Relaxed point defects in NaLi2TaSe4 (P-42m)

Each is one defect in a periodic cell, named by the atoms that it adds and removes. Nearby atoms may have rearranged, and its site needn't be the most stable one. Unless it was free, the lattice is the bulk crystal's, which may come from another functional.

One interstitial H atom (HLi12Na6Se24Ta6, charge +1), loosely relaxed in r2SCAN+rVV10:
49
Lattice="6.2194 -6.2194 7.0034 6.2194 -6.2194 -7.0034 6.2194 12.4389 0" pbc="T T T"
H 7.327 -5.401 -6.076
Se 7.827 -4.695 -4.89
Se 7.642 1.455 -4.873
Se 11.116 4.916 -4.884
Se 11.086 -1.467 -4.739
Li 9.498 -6.382 -3.593
Li 6.027 -2.986 -3.647
Li 12.454 3.117 -3.561
Ta 6.303 -6.198 -3.511
Li 9.339 0.008 -3.523
Ta 12.476 0.034 -3.487
Ta 6.216 0.073 -3.516
Li 6.279 3.197 -3.49
Li 9.398 6.289 -3.469
Li 12.577 -3.085 -3.38
Se 7.597 -1.472 -2.287
Se 7.672 -7.625 -2.191
Se 11.021 -4.825 -2.228
Se 11.05 1.456 -2.175
Se 4.971 -4.814 -2.12
Se 13.986 -1.26 -2.104
Se 7.704 4.893 -2.132
Se 4.95 1.483 -2.043
Na 12.401 -6.135 -0.009
Na 6.497 0.031 -0.021
Na 12.439 0.156 0.026
Na 6.129 6.079 0.005
Na 6.484 -6.146 0.108
Se 7.538 7.644 2.034
Se 5.022 -1.415 2.079
Se 10.9 -7.44 2.157
Se 11.097 -1.263 2.203
Se 7.74 1.492 2.196
Se 13.966 1.472 2.159
Se 11.155 4.876 2.192
Se 7.728 -4.736 2.358
Li 9.365 6.375 3.303
Ta 6.324 0.041 3.487
Ta 12.534 0.117 3.541
Li 12.645 3.22 3.52
Ta 6.235 -6.122 3.629
Li 9.42 0.131 3.604
Li 6.267 -3.05 3.651
Li 9.326 -6.164 3.819
Se 7.704 -1.305 4.922
Se 11.166 1.562 4.917
Se 10.93 7.671 4.891
Se 13.698 4.927 5.143
Na 10.73 4.83 6.129

One interstitial H atom (HLi12Na6Se24Ta6, charge -1), loosely relaxed in r2SCAN+rVV10:
49
Lattice="6.2194 -6.2194 7.0034 6.2194 -6.2194 -7.0034 6.2194 12.4389 0" pbc="T T T"
Se 7.558 -4.874 -5.103
Se 11.067 -1.404 -4.892
Se 7.603 1.319 -4.837
Se 11.04 4.824 -4.82
Ta 12.478 0.014 -3.551
Li 12.414 3.17 -3.564
Li 12.445 -3.085 -3.476
Li 9.37 -0.019 -3.489
Li 9.36 6.155 -3.542
Ta 6.299 -6.129 -3.403
Ta 6.259 -0.068 -3.399
Li 9.14 -5.869 -3.215
Li 6.552 -3.293 -3.202
H 7.379 -5.027 -2.369
Se 13.91 -1.382 -2.211
Se 11.072 1.387 -2.175
Se 13.835 4.653 -2.166
Se 7.545 4.79 -2.181
Se 10.84 7.607 -2.168
Se 4.809 1.368 -2.12
Se 11.114 -4.718 -1.961
Se 7.726 -1.332 -1.966
Na 6.517 -5.906 -0.183
Na 6.211 6.279 -0.06
Na 18.537 -0.139 -0.017
Na 12.454 -0.031 -0.049
Na 12.39 -6.398 0.107
Na 6.056 -0.062 0.098
Se 11.136 4.91 1.948
Se 10.985 -1.422 2.093
Se 13.816 1.362 2.097
Se 7.63 7.64 2.079
Se 7.728 -4.728 2.202
Se 7.534 1.378 2.162
Se 11.13 -7.788 2.332
Se 4.653 -1.313 2.333
Li 9.373 6.207 3.349
Ta 6.259 -6.197 3.42
Ta 12.398 -0.016 3.45
Li 12.397 3.121 3.365
Li 9.369 -6.285 3.514
Li 6.17 -3.079 3.506
Li 12.389 -3.148 3.462
Li 9.276 -0.025 3.473
Ta 6.15 0.035 3.605
Se 10.994 1.421 4.779
Se 13.805 4.774 4.779
Se 11.024 7.58 4.782
Se 7.591 -1.411 4.883
